Relaxed structures: Si/Si0.375Ge0.625 on Si0.375Ge0.625(001)

Each layer is strained to the substrate's lattice, and an alloy is one quasirandom cell.

A superlattice of the two layers (Ge28Si68), relaxed in r2SCAN:
96
Lattice="7.8743 0 0 0 7.8743 0 0 0 32.648" pbc="T T T"
Si 7.867 3.938 0.667
Si 3.943 3.961 0.652
Si 3.937 7.849 0.663
Si 7.873 7.872 0.678
Si 1.971 0.001 1.993
Si 1.971 3.935 1.982
Si 5.902 3.947 1.994
Si 5.902 7.864 1.996
Si 1.971 1.97 3.324
Si 5.903 1.969 3.319
Si 1.968 5.903 3.322
Si 5.905 5.905 3.336
Si 3.938 1.969 4.658
Si 7.873 1.969 4.654
Si 0.002 5.905 4.661
Si 3.934 5.905 4.661
Si 0 0.001 5.991
Si 3.936 0 5.992
Si 0 3.935 5.992
Si 3.937 3.936 5.993
Si 1.968 0.001 7.325
Si 5.906 0 7.325
Si 1.968 3.936 7.325
Si 5.906 3.937 7.325
Si 1.969 1.969 8.658
Si 5.906 1.969 8.659
Si 1.969 5.906 8.658
Si 5.906 5.905 8.658
Si 0.001 1.969 9.991
Si 3.936 1.969 9.991
Si 0 5.905 9.991
Si 3.937 5.905 9.992
Si 0 0.001 11.322
Si 3.937 0.001 11.324
Si 0.002 3.937 11.326
Si 3.936 3.937 11.327
Si 1.968 0 12.656
Si 5.907 0.003 12.655
Si 1.968 3.938 12.666
Si 5.907 3.935 12.656
Si 1.966 1.963 13.994
Si 5.91 1.969 13.995
Si 1.967 5.912 13.999
Si 5.908 5.907 13.981
Si 0.002 1.965 15.333
Si 3.936 1.964 15.322
Si 3.948 5.911 15.318
Si 7.865 5.911 15.321
Si 0 3.945 16.641
Si 3.939 3.939 16.632
Si 3.962 0 16.659
Si 7.852 7.868 16.667
Si 5.905 0.018 18.017
Ge 5.904 3.918 18.014
Ge 1.973 3.97 18.012
Ge 1.972 7.843 18.025
Si 5.906 1.944 19.384
Ge 1.969 1.976 19.414
Si 1.995 5.9 19.437
Ge 5.881 5.932 19.418
Ge 3.972 1.97 20.793
Ge 7.839 1.97 20.802
Ge 0.026 5.904 20.812
Si 3.915 5.903 20.803
Ge 0.005 0.004 22.236
Ge 3.964 3.96 22.213
Ge 3.931 7.851 22.194
Ge 7.848 3.933 22.253
Si 5.892 3.944 23.63
Ge 5.891 7.866 23.631
Ge 1.983 0.028 23.656
Ge 1.982 3.91 23.655
Ge 5.874 1.996 25.028
Ge 5.877 5.877 25.035
Si 2 1.966 25.059
Ge 1.995 5.909 25.067
Ge 0.023 1.97 26.432
Si 3.917 1.97 26.43
Si 3.949 5.905 26.453
Ge 7.86 5.905 26.457
Si 3.964 0.005 27.773
Si 7.848 0.002 27.823
Si 0.004 3.936 27.812
Si 3.933 3.933 27.762
Si 5.894 0.026 29.155
Ge 5.893 3.908 29.156
Ge 1.982 3.969 29.165
Ge 1.981 7.844 29.155
Si 5.898 1.942 30.535
Ge 5.873 5.932 30.547
Ge 1.974 1.966 30.555
Si 2.001 5.909 30.576
Ge 7.842 1.962 31.944
Ge 0.021 5.91 31.94
Si 3.918 5.91 31.949
Ge 3.968 1.962 31.954
